Relaxed structures from a DFT study of S substituting for Ni at the Σ3 (111)[1-10] symmetric tilt grain boundary in CsCl-type NiAl

They can include metastable forms and reference structures, such as a clean host or a free molecule. Learned potentials proposed many of the starting structures, and made any amorphous part.

A bicrystal and its third vector (Al64Ni63S), relaxed in r2SCAN:
128
Lattice="8.0999 0 0.0034 4.05 7.0148 0.0033 0.0112 0.0062 27.2267" pbc="T T T"
Al 1.016 0.587 -0.001
Al 5.066 0.589 0
Al 3.043 4.093 0
Ni 5.066 2.925 1.183
Ni 9.116 2.921 1.182
Ni 7.087 6.435 1.182
Ni 11.145 6.435 1.183
Al 9.116 5.264 1.745
Al 3.043 1.757 1.754
Al 7.089 1.757 1.756
Al 5.066 5.261 1.756
Ni 1.016 0.587 2.587
Ni 5.066 0.588 2.578
Ni 3.042 4.094 2.578
Ni 7.091 4.094 2.578
Al 5.067 2.926 3.529
Al 9.116 2.93 3.522
Al 7.096 6.43 3.522
Al 11.136 6.43 3.522
Ni 3.037 1.754 4.283
Ni 7.096 1.753 4.287
Ni 5.066 5.269 4.288
Ni 9.116 5.264 4.274
Al 1.018 0.588 5.107
Al 5.066 0.591 5.113
Al 3.044 4.093 5.113
Al 7.09 4.094 5.111
Ni 5.07 2.927 5.99
Ni 9.116 2.918 5.969
Ni 7.084 6.437 5.969
Ni 11.149 6.437 5.967
Al 9.117 5.264 6.736
Al 3.049 1.761 6.788
Al 7.087 1.758 6.791
Al 5.066 5.259 6.791
Ni 1.018 0.588 7.557
Ni 5.068 0.57 7.593
Ni 3.027 4.105 7.593
Ni 7.103 4.101 7.59
Al 9.118 2.915 8.433
Al 7.083 6.439 8.433
Al 11.153 6.439 8.438
Al 5.068 2.926 8.462
Ni 9.11 5.26 9.187
Ni 3.015 1.741 9.316
Ni 7.129 1.74 9.323
Ni 5.071 5.304 9.324
Al 5.072 0.592 10.031
Al 3.049 4.097 10.031
Al 7.087 4.092 10.033
Al 1.025 0.592 10.057
Ni 9.123 2.989 10.923
Ni 7.15 6.406 10.923
Ni 11.091 6.404 10.93
Ni 5.061 2.922 10.985
Al 9.121 5.266 11.701
Al 3.053 1.763 11.774
Al 7.05 1.784 11.78
Al 5.07 5.215 11.781
Ni 5.041 0.571 12.404
Ni 3.015 4.081 12.404
Ni 7.118 4.11 12.408
S 0.824 0.477 12.74
Al 5.081 2.933 13.611
Al 9.135 3.19 13.663
Al 7.33 6.316 13.663
Al 10.898 6.292 13.657
Ni 1.068 0.616 14.822
Ni 5.101 0.603 14.822
Ni 3.073 4.115 14.822
Ni 7.107 4.103 14.819
Al 3.083 1.78 15.43
Al 7.105 1.776 15.454
Al 5.091 5.264 15.454
Al 9.133 5.273 15.57
Ni 5.088 2.937 16.224
Ni 9.144 2.913 16.207
Ni 7.095 6.462 16.207
Ni 11.18 6.454 16.219
Al 1.039 0.6 17.189
Al 5.088 0.596 17.185
Al 3.06 4.108 17.184
Al 7.118 4.109 17.182
Ni 3.067 1.771 17.961
Ni 7.111 1.769 17.964
Ni 5.088 5.273 17.964
Ni 9.14 5.277 18.026
Al 5.089 2.938 18.769
Al 9.139 2.933 18.769
Al 7.11 6.448 18.769
Al 11.167 6.447 18.772
Ni 1.039 0.6 19.648
Ni 5.088 0.6 19.642
Ni 3.064 4.106 19.642
Ni 7.116 4.108 19.637
Al 3.064 1.769 20.449
Al 7.113 1.77 20.451
Al 5.089 5.275 20.451
Al 9.139 5.276 20.471
Ni 5.087 2.937 21.24
Ni 9.139 2.935 21.248
Ni 7.112 6.447 21.248
Ni 11.166 6.446 21.248
Al 1.038 0.599 22.12
Al 5.089 0.601 22.118
Al 3.065 4.107 22.118
Al 7.113 4.107 22.116
Ni 3.063 1.768 22.941
Ni 7.114 1.77 22.941
Ni 5.09 5.276 22.941
Ni 9.139 5.276 22.944
Al 5.089 2.938 23.701
Al 9.139 2.938 23.704
Al 7.114 6.445 23.704
Al 11.164 6.445 23.703
Ni 5.088 0.599 24.65
Ni 3.063 4.107 24.649
Ni 7.113 4.107 24.648
Ni 1.04 0.6 24.651
Al 3.064 1.769 25.469
Al 7.114 1.769 25.468
Al 5.089 5.276 25.468
Al 9.139 5.276 25.471
Ni 5.089 2.938 26.047
Ni 9.139 2.938 26.048
Ni 7.114 6.445 26.048
Ni 11.164 6.445 26.048
Al 7.101 4.1 27.226
